Relaxed structures from a DFT study of Ge on P's site at the intrinsic stacking fault on (111) in InP (F-43m)

They can include metastable forms, forms that only their symmetry keeps from distorting, and reference structures, such as a clean host or a free molecule. Many lattices were held, and may come from another functional. Learned potentials proposed many of the starting structures, and made any amorphous part.

A periodic cell with the fault and a point defect at one site (1 Ge, 96 In and 95 P atoms, charge -1), relaxed in r2SCAN:
192
Lattice="12.6145 -7.283 0 0 14.566 0 0 0 27.4822" pbc="T T T"
P 6.301 -3.638 2.561
P 10.511 -3.642 2.564
P 0.001 0 2.562
P 4.206 0.001 2.564
P 8.41 0 2.569
P 2.104 3.641 2.564
P 6.315 3.645 2.561
P 10.513 3.64 2.563
P 0.001 7.274 2.561
P 4.205 7.283 2.569
P 8.41 7.284 2.563
P 2.102 10.923 2.563
In 8.403 -4.852 3.418
In 2.103 -1.215 3.425
In 6.306 -1.213 3.431
In 10.513 -1.216 3.431
In 0 2.428 3.425
In 4.213 2.431 3.418
In 8.412 2.428 3.431
In 2.104 6.066 3.431
In 6.31 6.07 3.431
In 10.512 6.069 3.425
In 0.001 9.702 3.418
In 4.203 9.711 3.431
P 8.398 -4.849 5.984
P 2.102 -1.214 5.992
P 6.304 -1.212 6.003
P 10.512 -1.219 6.003
P 0 2.426 5.992
P 4.217 2.434 5.984
P 8.413 2.429 6.003
P 2.103 6.064 6.003
P 6.311 6.071 6.003
P 10.513 6.069 5.992
P 0 9.697 5.984
P 4.201 9.712 6.003
In 10.5 -6.063 6.845
In 2.115 1.221 6.845
In 0 12.123 6.845
In 4.2 -2.425 6.87
In 8.406 -2.429 6.865
In 6.309 1.217 6.865
In 10.515 1.21 6.865
In 0 4.848 6.87
In 4.209 4.854 6.865
In 8.416 4.858 6.87
In 2.1 8.493 6.864
In 6.306 8.5 6.865
P 10.508 -6.067 9.398
P 4.197 -2.424 9.44
P 8.408 -2.43 9.434
P 2.106 1.215 9.398
P 6.307 1.215 9.434
P 10.514 1.213 9.434
P 0 4.846 9.44
P 4.207 4.853 9.434
P 8.417 4.859 9.44
P 2.1 8.496 9.434
P 6.308 8.499 9.434
P 0 12.133 9.398
In 10.508 -3.657 10.304
In 6.301 -3.638 10.301
In 0 0 10.299
In 4.194 0.011 10.304
In 8.41 -0.001 10.294
In 2.107 3.626 10.304
In 6.314 3.645 10.3
In 10.527 3.645 10.304
In 0 7.275 10.3
In 4.205 7.283 10.294
In 8.421 7.294 10.304
In 2.087 10.928 10.304
P 6.298 -3.637 12.88
P 10.487 -3.629 12.882
Ge 0.001 0 12.868
P 4.23 0.014 12.882
P 8.41 -0.001 12.871
P 6.316 3.646 12.88
P 10.513 3.612 12.882
P 2.128 3.655 12.882
P 0 7.272 12.88
P 4.205 7.283 12.871
P 8.385 7.297 12.882
P 2.101 10.895 12.882
In 4.188 -2.419 13.72
In 8.4 -2.419 13.731
In 2.093 1.208 13.731
In 6.321 1.217 13.731
In 10.509 1.2 13.731
In 0 4.835 13.72
In 4.215 4.865 13.731
In 8.426 4.864 13.72
In 2.106 8.482 13.731
In 6.294 8.5 13.731
In 10.522 8.489 13.73
In 0 12.149 13.731
P 10.495 -6.06 16.331
P 4.199 -2.425 16.312
P 8.406 -2.425 16.318
P 2.119 1.224 16.332
P 6.311 1.216 16.318
P 10.512 1.209 16.318
P 0 4.849 16.312
P 4.209 4.858 16.318
P 8.415 4.858 16.312
P 2.103 8.492 16.318
P 6.304 8.499 16.318
P 0 12.119 16.331
In 0 0 17.14
In 6.301 -3.638 17.164
In 10.509 -3.643 17.173
In 4.206 0.003 17.173
In 8.41 0 17.171
In 2.106 3.64 17.174
In 6.314 3.645 17.164
In 10.515 3.639 17.173
In 0 7.275 17.164
In 4.205 7.283 17.171
In 8.409 7.286 17.173
In 2.1 10.922 17.173
P 6.308 -3.642 19.747
P 0 0 19.732
P 6.307 3.641 19.747
P 0.001 7.283 19.747
P 10.513 -3.637 19.754
P 4.21 -0.003 19.754
P 8.41 0 19.751
P 2.103 3.647 19.754
P 10.508 3.639 19.754
P 4.205 7.283 19.751
P 8.406 7.28 19.754
P 2.107 10.922 19.754
In 8.411 -4.856 20.601
In 2.099 -1.211 20.597
In 6.31 -1.216 20.607
In 10.514 -1.212 20.607
In 0.001 2.423 20.597
In 4.204 2.427 20.601
In 8.408 2.427 20.607
In 2.102 6.072 20.607
In 6.306 6.067 20.607
In 10.517 6.072 20.597
In 0 9.712 20.601
In 4.208 9.711 20.607
P 8.409 -4.855 23.181
P 2.101 -1.213 23.177
P 6.309 -1.215 23.185
P 10.513 -1.213 23.185
P 0.001 2.426 23.178
P 4.206 2.428 23.181
P 8.409 2.427 23.185
P 2.103 6.071 23.185
P 6.307 6.068 23.185
P 10.514 6.07 23.177
P 0 9.71 23.181
P 4.207 9.71 23.185
In 10.513 -6.069 24.037
In 4.203 -2.426 24.036
In 8.411 -2.428 24.04
In 2.103 1.214 24.037
In 6.307 1.213 24.04
In 10.513 1.215 24.04
In 0.001 4.852 24.036
In 4.205 4.855 24.04
In 8.413 4.857 24.036
In 2.103 8.498 24.04
In 6.309 8.496 24.04
In 0.001 12.138 24.037
P 10.512 -6.069 26.613
P 4.203 -2.426 26.611
P 8.41 -2.428 26.616
P 2.104 1.214 26.613
P 6.309 1.214 26.616
P 10.513 1.213 26.616
P 0.001 4.852 26.611
P 4.206 4.855 26.616
P 8.413 4.857 26.611
P 2.103 8.496 26.616
P 6.307 8.497 26.616
P 0.001 12.137 26.613
In 6.305 -3.64 27.47
In 10.513 -3.642 27.474
In 0.001 0 27.471
In 4.206 0 27.474
In 8.411 0 27.477
In 2.104 3.641 27.474
In 6.312 3.643 27.47
In 10.513 3.641 27.474
In 0.001 7.279 27.47
In 4.206 7.283 27.477
In 8.411 7.283 27.474
In 2.103 10.924 27.474

A periodic cell with the fault and a point defect at one site (1 Ge, 96 In and 95 P atoms, charge -1), relaxed in r2SCAN:
192
Lattice="12.6145 -7.283 0 0 14.566 0 0 0 27.4822" pbc="T T T"
P 6.306 -3.641 2.563
P 10.513 -3.642 2.569
P 0 0 2.563
P 4.205 0 2.566
P 8.409 0.001 2.564
P 2.102 3.642 2.566
P 6.307 3.641 2.567
P 10.513 3.642 2.563
P -0.001 7.282 2.563
P 4.205 7.282 2.564
P 8.41 7.284 2.563
P 2.102 10.925 2.569
In 8.408 -4.854 3.423
In 2.102 -1.212 3.425
In 6.308 -1.214 3.425
In 10.511 -1.212 3.423
In 0.001 2.427 3.425
In 4.205 2.428 3.425
In 8.411 2.429 3.423
In 2.102 6.07 3.424
In 6.309 6.07 3.423
In 10.512 6.069 3.423
In 0 9.709 3.423
In 4.205 9.709 3.423
P 8.406 -4.853 5.996
P 2.102 -1.213 5.997
P 6.307 -1.214 5.998
P 10.508 -1.212 5.996
P 0 2.427 5.997
P 4.204 2.427 5.997
P 8.413 2.43 5.996
P 2.102 6.069 5.998
P 6.311 6.071 5.996
P 10.512 6.069 5.996
P 0 9.706 5.996
P 4.204 9.706 5.996
In 10.509 -6.067 6.854
In 8.408 -2.427 6.863
In 12.61 -2.427 6.854
In 2.102 1.214 6.865
In 6.31 1.217 6.855
In 10.512 1.214 6.863
In 4.209 4.856 6.855
In 8.41 4.856 6.862
In 2.102 8.495 6.863
In 6.307 8.497 6.863
In 0.001 12.134 6.854
In 4.204 12.134 6.854
P 10.506 -6.066 9.421
P 8.41 -2.429 9.433
P 12.609 -2.424 9.422
P 2.102 1.213 9.429
P 6.313 1.218 9.422
P 10.513 1.213 9.433
P 4.211 4.858 9.422
P 8.408 4.854 9.433
P 2.102 8.498 9.434
P 6.307 8.497 9.433
P 0 12.131 9.421
P 4.205 12.131 9.422
In 6.307 -3.641 10.302
In 10.515 -3.643 10.303
In 4.214 -0.005 10.283
In 8.409 0 10.3
In 6.305 3.64 10.305
In 10.512 3.642 10.3
In 2.102 3.652 10.283
In 0.001 7.282 10.302
In 4.205 7.282 10.3
In 8.41 7.283 10.3
In 12.605 7.277 10.283
In 2.102 10.927 10.303
P 4.208 -0.002 12.842
P 2.103 3.645 12.842
P 12.611 7.28 12.842
P 6.308 -3.641 12.877
P 10.52 -3.647 12.88
P 8.409 -0.001 12.876
P 6.3 3.637 12.882
P 10.511 3.641 12.875
P 0.001 7.283 12.877
P 4.204 7.283 12.875
P 8.41 7.282 12.875
P 2.103 10.934 12.88
In 4.209 -2.412 13.746
In 8.416 -2.432 13.738
In 2.102 1.213 13.747
In 6.297 1.202 13.745
In 10.511 1.213 13.738
In 0.016 4.851 13.746
In 4.19 4.851 13.745
In 8.405 4.852 13.739
In 12.61 4.869 13.745
In 2.103 8.504 13.738
In 6.307 8.496 13.738
In 10.522 8.485 13.745
P 4.23 -2.441 16.324
P 8.42 -2.433 16.318
Ge 2.104 1.214 16.319
P 6.332 1.198 16.323
P 10.513 1.214 16.316
P 8.401 4.85 16.318
P 12.589 4.843 16.324
P 0.002 4.883 16.324
P 4.204 4.884 16.323
P 2.103 8.507 16.318
P 6.308 8.497 16.316
P 10.489 8.481 16.324
In 10.529 -3.652 17.155
In 6.319 -3.649 17.167
In 0.011 0.006 17.173
In 4.197 0.005 17.172
In 8.423 -0.006 17.168
In 2.103 3.631 17.172
In 6.291 3.632 17.155
In 10.502 3.634 17.168
In -0.001 7.296 17.168
In 4.207 7.297 17.168
In 8.398 7.277 17.168
In 2.102 10.943 17.155
P 6.316 -3.642 19.75
P 10.519 -3.646 19.74
P 8.415 -0.006 19.75
P 6.3 3.637 19.74
P 10.505 3.641 19.75
P 0.004 7.29 19.75
P 8.405 7.277 19.75
P 2.103 10.932 19.74
P 4.228 -0.014 19.766
P 2.103 3.668 19.766
P 4.202 7.29 19.75
P 12.592 7.27 19.767
In 8.417 -4.859 20.596
In 2.103 -1.201 20.594
In 6.316 -1.218 20.62
In 10.52 -1.218 20.596
In 0.012 2.422 20.594
In 4.194 2.421 20.594
In 8.403 2.424 20.596
In 2.103 6.079 20.62
In 6.301 6.065 20.596
In 10.505 6.065 20.62
In 0.001 9.719 20.596
In 4.205 9.719 20.596
P 8.413 -4.856 23.179
P 2.102 -1.214 23.18
P 6.317 -1.219 23.198
P 10.516 -1.215 23.179
P 0 2.428 23.18
P 4.206 2.428 23.18
P 8.406 2.426 23.178
P 2.102 6.08 23.199
P 6.304 6.067 23.178
P 10.503 6.064 23.198
P 0 9.714 23.179
P 4.206 9.715 23.179
In 10.514 -6.069 24.037
In 4.204 -2.425 24.037
In 8.419 -2.431 24.043
In 2.103 1.214 24.033
In 6.305 1.213 24.037
In 10.512 1.215 24.03
In 0.002 4.853 24.037
In 4.203 4.854 24.036
In 8.402 4.851 24.041
In 2.104 8.507 24.043
In 6.308 8.496 24.03
In 0.001 12.14 24.037
P 10.512 -6.068 26.616
P 4.205 -2.427 26.616
P 8.414 -2.429 26.62
P 2.103 1.214 26.614
P 6.307 1.214 26.616
P 10.512 1.214 26.61
P 0 4.855 26.616
P 4.205 4.855 26.616
P 8.406 4.854 26.619
P 2.103 8.502 26.62
P 6.307 8.497 26.61
P 0.001 12.138 26.616
In 6.308 -3.642 27.469
In 10.515 -3.643 27.476
In 0.001 0 27.469
In 4.205 0.001 27.472
In 8.41 0.001 27.47
In 2.103 3.641 27.472
In 6.305 3.64 27.475
In 10.512 3.641 27.47
In 0 7.284 27.468
In 4.206 7.283 27.47
In 8.409 7.283 27.47
In 2.103 10.928 27.476

A periodic cell with the fault and a point defect at one site (1 Ge, 96 In and 95 P atoms, charge -1), relaxed in r2SCAN:
192
Lattice="12.6145 -7.283 0 0 14.566 0 0 0 27.4822" pbc="T T T"
In 8.407 0.002 -0.003
In 10.515 3.643 -0.003
In 4.206 7.28 -0.003
In 8.413 7.285 -0.003
P 6.318 3.647 2.549
P 6.304 -3.64 2.568
P 10.501 -3.636 2.55
P 0.001 0 2.56
P 4.204 0 2.56
P 8.407 0.002 2.569
P 2.102 3.64 2.56
P 10.516 3.643 2.569
P 0 7.278 2.568
P 4.205 7.279 2.569
P 8.413 7.285 2.569
P 2.102 10.911 2.55
In 8.408 -4.852 3.43
In 12.602 -4.849 3.414
In 6.303 -1.211 3.436
In 10.509 -1.215 3.431
In 4.217 2.434 3.414
In 8.411 2.431 3.43
In 2.103 6.063 3.436
In 6.311 6.068 3.43
In 10.518 6.072 3.436
In 0.002 9.707 3.43
In 4.203 9.708 3.43
In 2.102 13.338 3.414
P 8.411 -4.854 6
P 12.61 -4.853 5.969
P 6.302 -1.21 6.007
P 10.512 -1.216 6.001
P 4.21 2.43 5.969
P 8.408 2.429 6
P 2.103 6.063 6.007
P 6.308 6.067 6
P 10.518 6.072 6.007
P 0.002 9.711 6.001
P 4.203 9.711 6.001
P 2.102 13.347 5.969
In 10.523 -6.061 6.868
In 8.406 -2.425 6.863
In 12.613 -2.441 6.869
In 2.102 1.214 6.865
In 6.297 1.223 6.868
In 10.512 1.214 6.855
In 4.207 4.842 6.868
In 8.414 4.858 6.863
In 2.103 8.492 6.863
In 6.307 8.497 6.855
In 0.013 12.143 6.869
In 4.193 12.143 6.869
P 8.418 -2.43 9.437
P 12.612 -2.402 9.44
Ge 2.104 1.215 9.428
P 6.332 1.204 9.44
P 10.513 1.214 9.427
P 12.594 4.84 9.44
P 4.208 4.882 9.44
P 8.403 4.851 9.437
P 2.104 8.505 9.437
P 6.308 8.498 9.427
P 10.489 8.486 9.44
P 4.226 12.123 9.44
In 10.526 -3.649 10.284
In 0.01 0.006 10.286
In 4.197 0.006 10.287
In 8.423 -0.001 10.289
In 12.612 0.012 10.287
In 2.103 3.632 10.287
In 6.294 3.634 10.284
In 10.505 3.633 10.288
In 4.211 7.296 10.289
In 8.398 7.281 10.288
In 2.103 10.94 10.284
In 6.317 10.916 10.287
P 6.31 -3.643 12.876
P 10.517 -3.644 12.875
P 4.223 -0.01 12.888
P 8.412 0 12.877
P 6.303 3.639 12.875
P 10.51 3.64 12.876
P 2.102 3.662 12.888
P 0 7.286 12.876
P 4.206 7.286 12.877
P 8.407 7.282 12.876
P 12.597 7.273 12.888
P 2.103 10.93 12.875
In 4.208 -2.427 13.739
In 8.414 -2.43 13.727
In 2.102 1.214 13.698
In 6.307 1.211 13.739
In 10.512 1.214 13.732
In 0.002 4.857 13.739
In 4.202 4.857 13.739
In 8.405 4.853 13.727
In 12.612 4.857 13.739
In 2.102 8.502 13.727
In 6.307 8.497 13.732
In 10.512 8.494 13.739
P 10.509 -6.066 16.325
P 8.408 -2.427 16.316
P 12.61 -2.426 16.325
P 2.103 1.214 16.298
P 6.311 1.217 16.326
P 10.513 1.214 16.318
P 4.21 4.857 16.326
P 8.41 4.856 16.316
P 2.102 8.495 16.316
P 6.308 8.498 16.318
P 0.001 12.134 16.325
P 4.204 12.134 16.325
In 6.308 -3.641 17.173
In 10.508 -3.639 17.174
In 0.005 0.003 17.16
In 4.201 0.003 17.161
In 8.411 0 17.172
In 2.103 3.637 17.161
In 6.311 3.644 17.177
In 10.511 3.641 17.171
In 0 7.284 17.173
In 4.206 7.285 17.172
In 8.409 7.283 17.171
In 2.102 10.92 17.174
P 0.001 0.001 19.741
P 4.203 0.001 19.742
P 8.411 0 19.75
P 2.102 3.64 19.742
P 10.511 3.641 19.749
P 4.205 7.284 19.75
P 8.409 7.283 19.749
P 6.308 -3.642 19.751
P 10.511 -3.641 19.752
P 6.308 3.642 19.754
P 0 7.284 19.751
P 2.102 10.923 19.752
In 8.41 -4.856 20.608
In 2.102 -1.212 20.602
In 6.305 -1.212 20.601
In 10.512 -1.213 20.608
In 0.001 2.427 20.602
In 4.203 2.427 20.603
In 8.41 2.427 20.608
In 2.103 6.066 20.601
In 6.307 6.07 20.608
In 10.514 6.071 20.6
In -0.001 9.711 20.608
In 4.205 9.711 20.608
P 8.408 -4.855 23.183
P 2.102 -1.213 23.179
P 6.305 -1.213 23.176
P 10.512 -1.213 23.184
P 0 2.427 23.179
P 4.205 2.428 23.179
P 8.411 2.428 23.183
P 2.102 6.067 23.176
P 6.308 6.07 23.183
P 10.515 6.071 23.176
P -0.001 9.709 23.183
P 4.205 9.71 23.184
In 10.512 -6.069 24.039
In 4.204 -2.427 24.039
In 8.406 -2.425 24.038
In 2.103 1.214 24.04
In 6.307 1.213 24.039
In 10.512 1.214 24.045
In 0 4.854 24.039
In 4.204 4.856 24.039
In 8.414 4.858 24.037
In 2.102 8.493 24.038
In 6.307 8.496 24.045
In 0 12.138 24.039
P 10.512 -6.068 26.611
P 4.204 -2.428 26.611
P 8.403 -2.423 26.61
P 2.103 1.214 26.613
P 6.307 1.215 26.611
P 10.512 1.214 26.619
P -0.001 4.855 26.611
P 4.206 4.855 26.611
P 8.417 4.859 26.61
P 2.103 8.489 26.61
P 6.308 8.496 26.619
P 0.001 12.137 26.611
In 6.305 -3.641 27.479
In 10.506 -3.637 27.466
In -0.001 -0.001 27.473
In 4.206 -0.001 27.475
In 2.103 3.642 27.474
In 6.314 3.645 27.465
In 0 7.28 27.479
In 2.103 10.916 27.466

A periodic cell with the fault and a point defect at one site (1 Ge, 96 In and 95 P atoms, charge -1), relaxed in r2SCAN:
192
Lattice="12.6145 -7.283 0 0 14.566 0 0 0 27.4822" pbc="T T T"
In 10.511 -3.653 0.002
In 0 0.001 0.001
In 4.195 0.009 0.002
In 2.104 3.63 0.002
In 10.524 3.648 0.001
In 8.42 7.292 0.002
In 2.091 10.931 0.002
P 6.316 -3.644 2.568
P 10.512 -3.614 2.574
Ge 0.001 0.001 2.565
P 4.23 -0.01 2.574
P 8.411 0.001 2.564
P 6.3 3.638 2.568
P 10.49 3.628 2.574
P 2.105 3.67 2.574
P 0.001 7.294 2.568
P 4.205 7.285 2.564
P 8.386 7.273 2.574
P 2.125 10.912 2.574
In 8.424 -4.862 3.411
In 2.094 -1.206 3.419
In 6.32 -1.217 3.418
In 10.511 -1.2 3.418
In 0.001 2.418 3.419
In 4.192 2.421 3.411
In 8.4 2.421 3.418
In 2.105 6.084 3.418
In 6.296 6.066 3.418
In 10.522 6.076 3.418
In 0.001 9.728 3.411
In 4.216 9.705 3.419
P 8.416 -4.857 5.995
P 2.125 -1.225 6.015
P 6.312 -1.218 6.001
P 10.516 -1.205 6.001
P 4.199 2.426 5.995
P 8.403 2.429 6.001
P 0.001 2.455 6.015
P 2.1 6.078 6.001
P 6.304 6.065 6.001
P 10.49 6.058 6.014
P 0 9.72 5.995
P 4.212 9.712 6.001
In 10.524 -6.074 6.844
In 8.417 -2.429 6.848
In 2.092 1.209 6.844
In 6.302 1.212 6.848
In 10.513 1.223 6.848
In 4.199 4.854 6.848
In 2.103 8.506 6.848
In 6.314 8.495 6.848
In 0.001 12.154 6.844
In 4.212 -2.43 6.87
In 0.001 4.865 6.87
In 8.404 4.854 6.87
P 10.512 -6.068 9.43
P 4.214 -2.431 9.448
P 8.412 -2.427 9.43
P 2.103 1.215 9.43
P 6.305 1.213 9.43
P 10.512 1.218 9.43
P 0 4.867 9.448
P 4.202 4.856 9.43
P 8.401 4.852 9.448
P 2.103 8.501 9.43
P 6.309 8.496 9.43
P 0 12.139 9.43
In 6.315 -3.644 10.296
In 10.514 -3.642 10.29
In 0 0.001 10.287
In 4.203 0.001 10.291
In 8.41 0.001 10.288
In 2.101 3.641 10.29
In 6.3 3.639 10.296
In 10.513 3.645 10.29
In 0 7.293 10.296
In 4.205 7.284 10.288
In 8.412 7.284 10.291
In 2.102 10.928 10.291
P 6.31 -3.642 12.879
P 10.511 -3.641 12.875
P 0 0.001 12.873
P 4.205 0.002 12.876
P 8.409 0.001 12.873
P 2.103 3.642 12.875
P 6.304 3.641 12.879
P 10.513 3.642 12.875
P 0 7.287 12.879
P 4.204 7.284 12.873
P 8.409 7.285 12.875
P 2.101 10.925 12.876
In 10.512 -6.069 13.735
In 4.205 -2.427 13.73
In 8.411 -2.426 13.736
In 2.101 1.214 13.735
In 6.307 1.213 13.736
In 10.51 1.215 13.736
In -0.001 4.856 13.73
In 4.203 4.857 13.736
In 8.409 4.856 13.73
In 2.104 8.498 13.737
In 6.307 8.496 13.736
In 0 12.14 13.735
P 10.512 -6.069 16.316
P 4.203 -2.427 16.312
P 8.409 -2.426 16.317
P 2.102 1.214 16.316
P 6.308 1.214 16.317
P 10.511 1.214 16.317
P 0 4.855 16.311
P 4.205 4.857 16.317
P 8.41 4.856 16.311
P 2.102 8.497 16.317
P 6.306 8.497 16.317
P 0 12.139 16.316
In 6.304 -3.64 17.171
In 10.512 -3.64 17.172
In 0 0.001 17.176
In 4.205 0 17.172
In 8.409 0.001 17.177
In 2.102 3.643 17.172
In 6.309 3.643 17.171
In 10.511 3.642 17.172
In 0 7.28 17.171
In 4.205 7.284 17.177
In 8.409 7.283 17.172
In 2.103 10.925 17.172
P 6.301 -3.639 19.743
P 10.511 -3.642 19.744
P 0 0 19.748
P 4.205 0 19.744
P 2.102 3.641 19.744
P 6.312 3.644 19.743
P 10.512 3.64 19.744
P -0.001 7.276 19.743
P 8.409 7.283 19.744
P 2.102 10.923 19.744
P 8.409 0 19.75
P 4.204 7.283 19.75
In 8.404 -4.853 20.599
In 2.103 -1.215 20.608
In 6.306 -1.213 20.612
In 10.511 -1.217 20.612
In 0 2.429 20.608
In 4.209 2.43 20.599
In 8.411 2.428 20.612
In 2.103 6.067 20.612
In 6.308 6.07 20.612
In 10.511 6.068 20.608
In -0.001 9.704 20.599
In 4.203 9.711 20.612
P 8.399 -4.849 23.166
P 2.101 -1.213 23.176
P 6.304 -1.213 23.183
P 10.512 -1.217 23.183
P 0 2.426 23.176
P 4.215 2.434 23.166
P 8.412 2.43 23.183
P 2.102 6.066 23.183
P 6.31 6.071 23.183
P 10.513 6.07 23.176
P 0 9.698 23.166
P 4.202 9.713 23.183
In 10.5 -6.062 24.031
In 8.407 -2.428 24.045
In 2.115 1.221 24.031
In 6.308 1.216 24.045
In 10.513 1.212 24.045
In 4.207 4.855 24.045
In 2.101 8.495 24.045
In 6.306 8.499 24.045
In 0 12.124 24.031
In 4.199 -2.424 24.05
In 0 4.849 24.05
In 8.415 4.859 24.05
P 10.508 -6.066 26.586
P 4.2 -2.423 26.621
P 8.41 -2.428 26.616
P 2.107 1.217 26.586
P 6.306 1.215 26.615
P 10.513 1.216 26.615
P 0 4.85 26.62
P 4.205 4.855 26.616
P 8.415 4.86 26.62
P 2.101 8.499 26.615
P 6.309 8.499 26.615
P 0 12.134 26.586
In 6.304 -3.638 27.476
In 8.41 0.001 27.473
In 6.311 3.645 27.475
In 0 7.28 27.475
In 4.205 7.284 27.473

A periodic cell with the fault and a point defect at one site (1 Ge, 96 In and 95 P atoms, charge -1), relaxed in r2SCAN:
192
Lattice="12.6145 -7.283 0 0 14.566 0 0 0 27.4822" pbc="T T T"
P 6.314 -3.641 2.567
P 10.519 -3.645 2.562
P 4.227 -0.012 2.581
P 8.414 -0.005 2.568
P 6.301 3.638 2.56
P 10.505 3.641 2.568
P 2.102 3.668 2.581
P 0.003 7.29 2.566
P 4.201 7.291 2.568
P 8.405 7.278 2.568
P 12.591 7.27 2.581
P 2.102 10.933 2.562
In 8.415 -4.858 3.414
In 2.102 -1.199 3.411
In 6.314 -1.217 3.437
In 10.519 -1.217 3.415
In 0.012 2.421 3.411
In 4.194 2.422 3.41
In 8.403 2.425 3.415
In 2.102 6.078 3.437
In 6.301 6.066 3.415
In 10.505 6.066 3.437
In 0 9.718 3.414
In 4.205 9.719 3.415
P 8.413 -4.857 5.997
P 2.103 -1.213 5.997
P 6.317 -1.218 6.016
P 10.515 -1.214 5.997
P 0 2.429 5.997
P 4.205 2.429 5.997
P 8.406 2.427 5.997
P 2.102 6.081 6.015
P 6.304 6.068 5.997
P 10.503 6.065 6.016
P 0 9.715 5.997
P 4.205 9.715 5.997
In 10.512 1.215 6.848
In 6.308 8.497 6.848
In 10.515 -6.069 6.854
In 4.204 -2.424 6.854
In 8.418 -2.432 6.86
In 2.103 1.215 6.851
In 6.304 1.214 6.854
In 0.002 4.854 6.854
In 4.203 4.854 6.854
In 8.402 4.852 6.86
In 2.103 8.507 6.86
In 0.001 12.142 6.854
P 10.513 -6.068 9.433
P 4.204 -2.427 9.433
P 8.413 -2.429 9.436
P 2.103 1.215 9.431
P 6.307 1.215 9.433
P 10.512 1.215 9.427
P 0 4.856 9.432
P 4.205 4.856 9.433
P 8.406 4.854 9.437
P 2.103 8.501 9.436
P 6.308 8.498 9.427
P 0.001 12.139 9.433
In 6.308 -3.641 10.29
In 10.515 -3.642 10.297
In 0.001 0.001 10.292
In 4.205 0.001 10.293
In 8.411 0.002 10.291
In 2.102 3.642 10.293
In 6.305 3.641 10.297
In 10.513 3.641 10.291
In 0 7.284 10.29
In 4.206 7.284 10.291
In 8.409 7.284 10.291
In 2.103 10.928 10.298
P 6.307 -3.642 12.871
P 10.513 -3.641 12.878
P 0.001 0 12.874
P 4.205 0 12.874
P 8.411 0.002 12.872
P 2.103 3.642 12.874
P 6.308 3.642 12.878
P 10.514 3.641 12.872
P -0.001 7.284 12.871
P 4.207 7.284 12.872
P 8.409 7.285 12.872
P 2.103 10.925 12.878
In 10.512 -6.07 13.736
In 4.207 -2.427 13.737
In 8.408 -2.426 13.734
In 2.103 1.214 13.738
In 6.308 1.213 13.736
In 10.513 1.214 13.739
In 0.001 4.857 13.736
In 4.205 4.857 13.736
In 8.413 4.857 13.733
In 2.102 8.494 13.734
In 6.308 8.497 13.739
In 0 12.139 13.736
P 10.513 -6.068 16.314
P 4.205 -2.429 16.314
P 8.404 -2.424 16.311
P 2.103 1.214 16.315
P 6.309 1.215 16.313
P 10.513 1.214 16.318
P -0.001 4.856 16.314
P 4.206 4.856 16.313
P 8.416 4.859 16.311
P 2.102 8.49 16.311
P 6.308 8.498 16.318
P 0.001 12.138 16.314
In 6.306 -3.64 17.18
In 10.507 -3.638 17.166
In 0 0 17.176
In 4.207 0 17.174
In 8.409 0.002 17.178
In 2.103 3.643 17.173
In 6.314 3.646 17.166
In 10.515 3.643 17.178
In 0 7.282 17.18
In 4.206 7.282 17.178
In 8.412 7.285 17.177
In 2.103 10.918 17.167
P 10.502 -3.636 19.733
P 0.001 0 19.744
P 4.204 0.001 19.742
P 8.407 0.002 19.749
P 2.103 3.64 19.742
P 6.318 3.648 19.732
P 10.515 3.643 19.749
P 4.205 7.28 19.749
P 8.412 7.285 19.749
P 2.103 10.913 19.733
P 6.305 -3.64 19.751
P 0 7.28 19.751
In 8.409 -4.853 20.612
In 12.603 -4.848 20.598
In 6.303 -1.211 20.616
In 10.509 -1.214 20.612
In 4.217 2.435 20.597
In 8.411 2.43 20.612
In 2.103 6.064 20.615
In 6.31 6.069 20.612
In 10.516 6.071 20.615
In 0.002 9.709 20.612
In 4.203 9.708 20.612
In 2.104 13.339 20.598
P 8.41 -4.855 23.182
P 12.61 -4.853 23.153
P 6.302 -1.211 23.187
P 10.512 -1.215 23.182
P 4.209 2.43 23.152
P 8.408 2.429 23.182
P 2.102 6.063 23.186
P 6.307 6.067 23.182
P 10.518 6.072 23.186
P 0.001 9.711 23.182
P 4.204 9.711 23.182
P 2.102 13.347 23.153
In 8.406 -2.425 24.043
In 2.103 1.214 24.05
In 10.511 1.214 24.039
In 4.206 4.843 24.05
In 8.415 4.858 24.043
In 2.103 8.492 24.042
In 6.307 8.496 24.039
In 10.521 -6.061 24.05
In 12.613 -2.441 24.05
In 6.297 1.221 24.05
In 0.011 12.143 24.05
In 4.193 12.143 24.051
P 4.226 -2.441 26.624
P 8.418 -2.432 26.617
P 12.613 -2.402 26.623
Ge 2.102 1.214 26.614
P 6.331 1.202 26.623
P 10.512 1.214 26.612
P 12.591 4.841 26.623
P 4.206 4.883 26.623
P 8.401 4.851 26.617
P 2.102 8.507 26.617
P 6.307 8.497 26.612
P 10.488 8.485 26.623
In 10.526 -3.65 27.46
In 0.009 0.006 27.467
In 4.196 0.007 27.468
In 8.422 -0.005 27.468
In 12.612 0.013 27.466
In 2.103 3.631 27.467
In 6.293 3.634 27.458
In 10.501 3.633 27.467
In 4.207 7.297 27.468
In 8.397 7.279 27.467
In 2.102 10.941 27.46
In 6.317 10.917 27.466
